Relaxed surfaces of SeNa2O4 (Fddd)

Miller indices refer to the conventional cell with roughly a = 5.7 Å, b = 10.5 Å, c = 24.9 Å. A slab's termination, or an adsorbate's site, needn't be the most stable one. Unless it was free, the lattice is the bulk crystal's, which may come from another functional.

A (001) slab (8 Na, 16 O and 4 Se atoms), relaxed in r2SCAN+rVV10:
28
Lattice="5.7124 0 0 2.8562 5.2386 0 0 0 26.1265" pbc="T T F"
O 3.639 1.016 7.432
O 6.357 1.603 7.432
Se 4.998 1.31 8.3
Na 2.302 2.91 8.412
Na 4.838 4.948 8.412
O 4.648 2.653 9.215
O 8.205 5.205 9.215
O 1.816 2.641 10.628
O 5.325 5.216 10.628
Se 2.142 1.31 11.545
Na 5.142 2.958 11.469
Na 7.711 4.9 11.469
O 0.796 1.066 12.455
O 3.489 1.553 12.455
O 5.08 3.685 13.671
O 7.773 4.173 13.671
Se 6.426 3.929 14.582
Na 0.858 0.339 14.657
Na 3.427 2.281 14.657
O 3.244 0.022 15.499
O 6.753 2.597 15.499
O 0.364 0.033 16.911
O 3.921 2.586 16.911
Na 3.73 0.291 17.715
Na 6.266 2.328 17.715
Se 3.57 3.929 17.826
O 2.211 3.635 18.695
O 4.929 4.223 18.695

A (001) slab (8 Na, 16 O and 4 Se atoms), relaxed in r2SCAN+rVV10:
28
Lattice="5.7124 0 0 2.8562 5.2386 0 0 0 25.8809" pbc="T T F"
O 0.952 0.058 7.37
O 3.332 2.561 7.37
Se 3.57 3.929 8.249
Na 3.42 0.389 8.278
Na 6.577 2.231 8.278
O 4.947 3.753 9.157
O 7.906 4.105 9.157
O 0.776 1.346 10.417
O 3.509 1.274 10.417
Se 2.142 1.31 11.337
Na 4.961 2.979 11.344
Na 7.892 4.879 11.344
O 2.181 2.676 12.25
O 4.96 5.182 12.25
O 4.96 2.676 13.631
O 7.893 5.182 13.631
Se 4.998 1.31 14.543
Na 2.179 2.979 14.537
Na 4.961 4.879 14.537
O 3.632 1.274 15.464
O 6.365 1.346 15.464
O 2.194 3.753 16.724
O 4.947 4.105 16.724
Na 3.721 0.389 17.603
Na 6.276 2.231 17.603
Se 3.57 3.929 17.632
O 0.476 0.058 18.511
O 3.808 2.561 18.511

A (011) slab (24 Na, 48 O and 12 Se atoms), relaxed in r2SCAN+rVV10:
84
Lattice="5.7124 0 0 0 13.5304 0 0 0 28.7688" pbc="T T F"
Na 4.706 2.18 7.63
Na 3.863 8.945 7.63
O 2.36 1.381 8.115
O 0.496 8.146 8.115
O 0.769 3.588 8.22
O 2.087 10.353 8.22
O 5.233 0.257 8.598
O 3.335 7.022 8.598
Na 1.069 5.95 8.662
Na 1.787 12.716 8.662
O 3.418 3.692 8.799
O 5.15 10.457 8.799
Se 2.049 2.789 8.907
Se 0.808 9.555 8.907
Se 3.685 6.644 10.157
Se 4.883 13.409 10.157
O 5.045 5.719 10.281
O 3.524 12.484 10.281
O 1.641 2.557 10.491
Na 5.073 3.425 10.526
O 1.216 9.322 10.491
Na 3.496 10.19 10.526
O 2.326 5.911 10.738
O 0.53 12.676 10.738
O 4.554 1.225 11.058
O 4.015 7.99 11.058
Na 2.218 0.602 11.648
Na 0.639 7.367 11.648
Na 2.138 4.196 12.25
Na 0.718 10.961 12.25
O 5.116 3.496 12.882
O 3.453 10.261 12.882
Na 4.917 1.248 13.43
O 2.346 2.214 13.378
O 0.663 5.777 13.35
Na 3.652 8.013 13.43
O 0.51 8.979 13.378
O 2.193 12.542 13.35
O 3.639 5.644 13.502
O 4.93 12.409 13.502
Se 5.067 4.872 13.784
Se 3.502 11.638 13.784
Se 2.211 1.893 14.985
Se 0.645 8.658 14.985
O 0.783 1.121 15.267
Na 2.061 5.518 15.338
O 2.074 7.886 15.267
Na 0.795 12.283 15.338
O 3.519 0.988 15.418
O 5.202 4.551 15.391
O 5.049 7.753 15.418
O 3.367 11.317 15.391
O 2.259 3.269 15.887
O 0.597 10.034 15.887
Na 4.994 2.569 16.519
Na 3.574 9.335 16.519
Na 5.074 6.163 17.12
Na 3.495 12.929 17.12
O 1.698 5.54 17.71
O 1.158 12.306 17.71
O 5.182 0.854 18.031
O 3.386 7.619 18.031
Na 2.216 3.34 18.243
Na 0.64 10.105 18.243
O 4.497 4.208 18.278
O 4.072 10.973 18.278
O 2.188 1.046 18.487
O 0.668 7.811 18.487
Se 0.829 0.121 18.612
Se 2.027 6.886 18.612
Se 4.905 3.976 19.862
Se 3.664 10.741 19.862
O 0.562 3.073 19.97
O 2.294 9.839 19.97
Na 3.925 0.815 20.106
Na 4.643 7.58 20.106
O 2.377 6.508 20.17
O 0.479 13.273 20.17
O 3.625 3.178 20.549
O 4.943 9.943 20.549
O 5.216 5.384 20.654
O 3.352 12.149 20.654
Na 1.849 4.585 21.138
Na 1.007 11.35 21.138

A (113) slab (24 Na, 48 O and 12 Se atoms), relaxed in r2SCAN+rVV10:
84
Lattice="5.9666 0 0 -1.8649 14.568 0 0 0 27.9064" pbc="T T F"
Na 0.921 12.816 7.574
O 3.068 7.712 7.785
O 2.838 11.579 7.913
Na -0.712 8.864 8.207
O -1.28 13.586 8.242
O -0.495 11.112 8.47
Na 1.385 4.909 8.687
Se 4.161 12.103 8.729
O 3.341 3.736 8.783
O 1.756 14.49 8.799
Na 5.809 1.004 9.138
Se 2.633 7.935 9.34
O 5.133 5.71 9.374
O 1.288 8.896 9.468
O -0.108 3.228 9.682
Se 4.533 4.232 9.786
O 2.193 6.527 10.091
O 3.924 8.608 10.133
Na 1.459 11.117 10.16
O 3.769 12.079 10.334
Se 3.13 0.071 10.356
O 1.83 1.07 10.502
Na -0.034 7.173 10.912
O 0.798 13.195 11.009
O 4.442 0.645 11.182
Na 1.685 3.199 11.311
O 3.92 4.181 11.329
Na -1.477 13.807 11.749
Na 4.176 10.198 11.762
O 0.695 5.164 12.159
Na 2.907 6.145 12.304
O 0.092 8.851 12.415
O 1.945 10.803 12.55
Na 4.551 2.32 12.74
O 2.722 8.334 13.042
O -1.026 11.886 13.125
Se 1.449 9.369 13.194
O 0.515 1.005 13.271
Na 1.294 12.879 13.359
O 2.357 2.949 13.624
Se 0.104 5.274 13.694
O 4.801 6.326 13.717
O 3.031 0.472 14.189
Se 1.761 1.524 14.213
O -0.492 3.849 14.283
Na 4.673 8.487 14.547
O 1.35 5.793 14.636
Se -1.449 11.997 14.712
O 1.026 9.48 14.781
O 3.245 13.032 14.864
Na 3.28 4.478 15.167
O 4.022 10.563 15.357
O -0.092 12.515 15.492
Na 4.925 0.653 15.602
O 1.17 1.634 15.747
Na 1.79 11.168 16.144
Na 1.477 7.559 16.157
O 3.912 2.617 16.577
Na 0.18 3.599 16.596
O 3.389 6.153 16.724
O -0.798 8.171 16.898
Na 0.034 14.193 16.994
O 0.035 5.728 17.404
Se 4.702 6.727 17.551
O 2.198 9.287 17.572
Na 4.508 10.249 17.747
O 5.639 0.271 17.815
O 2.043 12.758 17.774
Se 3.299 2.566 18.12
O 1.973 3.57 18.225
O -1.288 12.47 18.438
O 2.698 1.088 18.532
Se 3.333 13.431 18.566
Na 2.022 5.794 18.768
O 4.491 3.062 19.124
O 4.211 6.876 19.108
Na 0.48 1.889 19.22
Se 1.806 9.263 19.177
O 0.495 10.254 19.437
O 1.28 7.78 19.664
Na 0.712 12.502 19.699
O 3.129 9.787 19.993
O 2.899 13.654 20.121
Na -0.921 8.55 20.333

A (010) slab (24 Na, 48 O and 12 Se atoms), relaxed in r2SCAN+rVV10:
84
Lattice="5.7124 0 0 2.8562 12.4752 0 0 0 31.2495" pbc="T T F"
Na 3.9 7.861 7.562
O 6.346 8.635 7.648
O 3.65 10.078 7.648
Na 6.097 10.852 7.562
O 5.315 6.627 8.956
O 2.333 7.058 9.011
Se 6.55 7.729 9.011
Se 3.447 10.984 9.011
O 7.663 11.655 9.011
O 4.682 12.086 8.956
Na 1.931 1.569 10.08
Na 5.209 4.668 10.08
O 5.054 2.446 10.349
O 2.086 3.791 10.349
O 6.333 8.625 10.379
O 3.664 10.087 10.379
Na 3.82 7.757 10.761
Na 6.177 10.956 10.761
O 3.519 0.659 11.64
O 3.622 5.579 11.64
O 0.55 0.518 11.707
Se 4.938 1.505 11.681
Se 2.203 4.733 11.681
O 6.59 5.719 11.707
Na 6.604 7.815 12.63
Na 3.393 10.898 12.63
O 3.509 8.63 12.932
O 6.488 10.083 12.932
O 4.968 2.391 13.071
O 2.172 3.846 13.071
Na 2.071 1.558 13.361
Na 5.069 4.68 13.361
O 4.986 6.841 14.248
O 5.01 11.871 14.248
Se 3.594 7.72 14.303
Se 6.403 10.992 14.303
O 2.227 6.804 14.361
O 7.77 11.909 14.361
Na 4.943 1.557 15.273
Na 2.198 4.68 15.273
O 2.204 2.411 15.59
O 4.936 3.827 15.59
O 3.632 8.648 15.66
O 6.364 10.065 15.66
Na 6.371 7.795 15.977
Na 3.626 10.918 15.977
O 0.799 0.566 16.889
Se 2.166 1.483 16.946
Se 4.975 4.755 16.946
O 6.342 5.672 16.889
O 3.558 0.604 17.001
O 3.582 5.634 17.001
Na 3.499 7.795 17.889
Na 6.498 10.917 17.889
O 6.396 8.629 18.179
O 3.601 10.084 18.179
O 2.081 2.393 18.318
O 5.06 3.845 18.318
Na 5.176 1.577 18.619
Na 1.964 4.66 18.619
O 1.978 6.756 19.543
O 8.018 11.957 19.543
O 4.947 6.897 19.61
Se 6.366 7.742 19.569
Se 3.631 10.971 19.569
O 5.05 11.816 19.61
Na 2.391 1.519 20.488
Na 4.749 4.718 20.488
O 4.905 2.388 20.871
O 2.236 3.85 20.871
O 6.482 8.684 20.901
O 3.515 10.029 20.901
Na 3.359 7.807 21.17
Na 6.638 10.906 21.17
O 0.905 0.82 22.239
Se 5.122 1.491 22.238
Se 2.019 4.747 22.238
O 6.235 5.417 22.239
O 3.887 0.39 22.293
O 3.253 5.848 22.293
O 4.918 2.397 23.602
O 2.222 3.84 23.602
Na 2.472 1.623 23.687
Na 4.669 4.614 23.687

A (011) slab (40 Na, 80 O and 20 Se atoms), relaxed in r2SCAN+rVV10 with the first 56 atoms held:
140
Lattice="5.7124 0 0 0 13.5304 0 0 0 38.4289" pbc="T T F"
Se 2.142 1.88 15.015
Se 0.714 8.646 15.015
O 0.759 1.038 15.346
Na 2.121 5.475 15.313
O 2.097 7.803 15.346
Na 0.735 12.241 15.313
O 3.525 1.054 15.385
O 5.022 4.563 15.37
O 5.044 7.819 15.385
O 3.547 11.329 15.37
O 2.119 3.26 15.918
O 0.737 10.025 15.918
Na 5.019 2.58 16.529
Na 3.549 9.346 16.529
Na 5.019 6.213 17.07
Na 3.549 12.978 17.07
O 2.119 5.534 17.681
O 0.737 12.299 17.681
O 5.044 0.974 18.214
O 5.022 4.23 18.229
O 3.525 7.739 18.214
O 3.547 10.995 18.229
O 2.097 0.991 18.253
Na 2.121 3.318 18.286
O 0.759 7.756 18.253
Na 0.735 10.083 18.286
Se 0.714 0.148 18.584
Se 2.142 6.913 18.584
Se 4.998 3.909 19.845
Se 3.57 10.674 19.845
Na 3.591 0.738 20.143
Na 4.977 7.504 20.143
O 0.669 3.082 20.215
O 3.616 3.066 20.176
O 2.166 6.592 20.2
O 2.187 9.847 20.215
O 4.953 9.831 20.176
O 0.691 13.357 20.2
O 4.975 5.288 20.748
O 3.594 12.053 20.748
Na 2.163 4.609 21.359
Na 0.693 11.374 21.359
Na 0.693 1.476 21.9
Na 2.163 8.241 21.9
O 3.594 0.797 22.511
O 4.975 7.562 22.511
O 2.187 3.002 23.044
O 0.669 9.768 23.044
O 4.953 3.019 23.083
Na 4.977 5.346 23.116
O 2.166 6.258 23.059
O 3.616 9.784 23.083
Na 3.591 12.112 23.116
O 0.691 13.023 23.059
Se 3.57 2.176 23.414
Se 4.998 8.941 23.414
Na 4.714 2.183 7.634
Na 3.854 8.949 7.634
O 2.365 1.385 8.116
O 0.491 8.15 8.116
O 0.772 3.588 8.248
O 2.084 10.353 8.248
O 5.237 0.259 8.599
O 3.331 7.025 8.599
Na 1.06 5.956 8.669
Na 1.796 12.721 8.669
O 3.427 3.693 8.805
O 5.142 10.458 8.805
Se 2.06 2.788 8.92
Se 0.797 9.553 8.92
Se 3.675 6.654 10.161
Se 4.894 13.419 10.161
O 5.036 5.732 10.293
O 3.533 12.497 10.293
O 1.663 2.547 10.506
Na 5.097 3.436 10.512
O 1.193 9.312 10.506
Na 3.472 10.201 10.512
O 2.314 5.916 10.733
O 0.542 12.681 10.733
O 4.569 1.239 11.057
O 4 8.004 11.057
Na 2.23 0.576 11.675
Na 0.626 7.341 11.675
Na 2.232 4.178 12.235
Na 0.624 10.943 12.235
O 4.902 3.512 12.857
O 3.666 10.278 12.857
Na 4.99 1.297 13.43
O 2.145 2.202 13.401
O 0.671 5.677 13.358
O 3.635 5.759 13.439
Na 3.578 8.062 13.43
O 0.712 8.967 13.401
O 2.186 12.442 13.358
O 4.934 12.524 13.439
Se 4.993 4.887 13.759
Se 3.575 11.652 13.759
Se 2.137 5.935 24.67
Se 0.719 12.7 24.67
O 3.568 1.855 25.027
Na 0.722 2.759 24.999
O 0.778 5.063 24.989
O 5.001 8.62 25.027
Na 2.134 9.525 24.999
O 2.078 11.828 24.989
O 3.527 5.144 25.071
O 5.042 11.91 25.071
O 0.81 0.544 25.572
O 2.046 7.309 25.572
Na 5.088 6.644 26.194
Na 3.481 13.409 26.194
Na 3.482 3.48 26.754
Na 5.087 10.245 26.754
O 1.143 2.817 27.372
O 1.713 9.583 27.372
O 5.17 4.906 27.695
O 3.398 11.671 27.695
Na 0.616 0.62 27.917
O 4.049 1.509 27.923
Na 2.24 7.386 27.917
O 4.519 8.275 27.923
O 2.179 5.09 28.136
O 0.677 11.855 28.136
Se 0.818 4.168 28.268
Se 2.038 10.933 28.268
Se 3.653 1.269 29.509
Se 4.916 8.034 29.509
O 2.286 0.363 29.624
O 0.571 7.128 29.624
O 0.475 3.797 29.83
Na 3.917 4.866 29.76
O 2.381 10.562 29.83
Na 4.652 11.631 29.76
O 4.941 0.468 30.181
O 3.628 7.234 30.181
O 3.348 2.671 30.313
O 5.221 9.436 30.313
Na 0.998 1.873 30.795
Na 1.858 8.638 30.795
